Relaxed structures: Sc3AlO

In Sc3AlO, every Al atom was replaced by Ga or In. Each began in the structure of Sc3AlO, and the atoms and the lattice relaxed within its symmetry.

Sc3AlO (Pm-3m), relaxed in vdW-DF3-opt2 (Quantum ESPRESSO):
{"group": "Pm-3m", "cell": {"a": 4.354}, "sites": [["Al", "1a", 0, 0, 0], ["O", "1b", 0.5, 0.5, 0.5], ["Sc", "3c", 0, 0.5, 0.5]]}

Sc3AlO (Pm-3m), relaxed in LDA (GPAW):
{"group": "Pm-3m", "cell": {"a": 4.289}, "sites": [["Al", "1a", 0, 0, 0], ["O", "1b", 0.5, 0.5, 0.5], ["Sc", "3c", 0, 0.5, 0.5]]}

Sc3AlO (Pm-3m), relaxed in LAK (VASP):
{"group": "Pm-3m", "cell": {"a": 4.417}, "sites": [["Al", "1a", 0, 0, 0], ["O", "1b", 0.5, 0.5, 0.5], ["Sc", "3c", 0, 0.5, 0.5]]}

Sc3GaO (Pm-3m), relaxed in r2SCAN (VASP):
{"group": "Pm-3m", "cell": {"a": 4.347}, "sites": [["Ga", "1a", 0, 0, 0], ["O", "1b", 0.5, 0.5, 0.5], ["Sc", "3c", 0, 0.5, 0.5]]}

Sc3GaO (Pm-3m), relaxed in LDA (GPAW):
{"group": "Pm-3m", "cell": {"a": 4.253}, "sites": [["Ga", "1a", 0, 0, 0], ["O", "1b", 0.5, 0.5, 0.5], ["Sc", "3c", 0, 0.5, 0.5]]}

Sc3GaO (Pm-3m), relaxed in LAK (VASP):
{"group": "Pm-3m", "cell": {"a": 4.391}, "sites": [["Ga", "1a", 0, 0, 0], ["O", "1b", 0.5, 0.5, 0.5], ["Sc", "3c", 0, 0.5, 0.5]]}

Sc3InO (Pm-3m), relaxed in vdW-DF3-opt2 (Quantum ESPRESSO):
{"group": "Pm-3m", "cell": {"a": 4.407}, "sites": [["In", "1a", 0, 0, 0], ["O", "1b", 0.5, 0.5, 0.5], ["Sc", "3c", 0, 0.5, 0.5]]}

Sc3InO (Pm-3m), relaxed in LDA (GPAW):
{"group": "Pm-3m", "cell": {"a": 4.338}, "sites": [["In", "1a", 0, 0, 0], ["O", "1b", 0.5, 0.5, 0.5], ["Sc", "3c", 0, 0.5, 0.5]]}

Sc3GaO (Pm-3m), held on the lattice of Sc3AlO, relaxed in r2SCAN (VASP):
{"group": "Pm-3m", "cell": {"a": 4.381}, "sites": [["Ga", "1a", 0, 0, 0], ["O", "1b", 0.5, 0.5, 0.5], ["Sc", "3c", 0, 0.5, 0.5]]}

Sc3GaO (Pm-3m), held on the lattice of Sc3AlO, relaxed in PBEsol (VASP):
{"group": "Pm-3m", "cell": {"a": 4.342}, "sites": [["Ga", "1a", 0, 0, 0], ["O", "1b", 0.5, 0.5, 0.5], ["Sc", "3c", 0, 0.5, 0.5]]}

Sc3GaO (Pm-3m), held on the lattice of Sc3AlO, relaxed in LDA (GPAW):
{"group": "Pm-3m", "cell": {"a": 4.289}, "sites": [["Ga", "1a", 0, 0, 0], ["O", "1b", 0.5, 0.5, 0.5], ["Sc", "3c", 0, 0.5, 0.5]]}

Sc3GaO (Pm-3m), held on the lattice of Sc3AlO, relaxed in LAK (VASP):
{"group": "Pm-3m", "cell": {"a": 4.418}, "sites": [["Ga", "1a", 0, 0, 0], ["O", "1b", 0.5, 0.5, 0.5], ["Sc", "3c", 0, 0.5, 0.5]]}
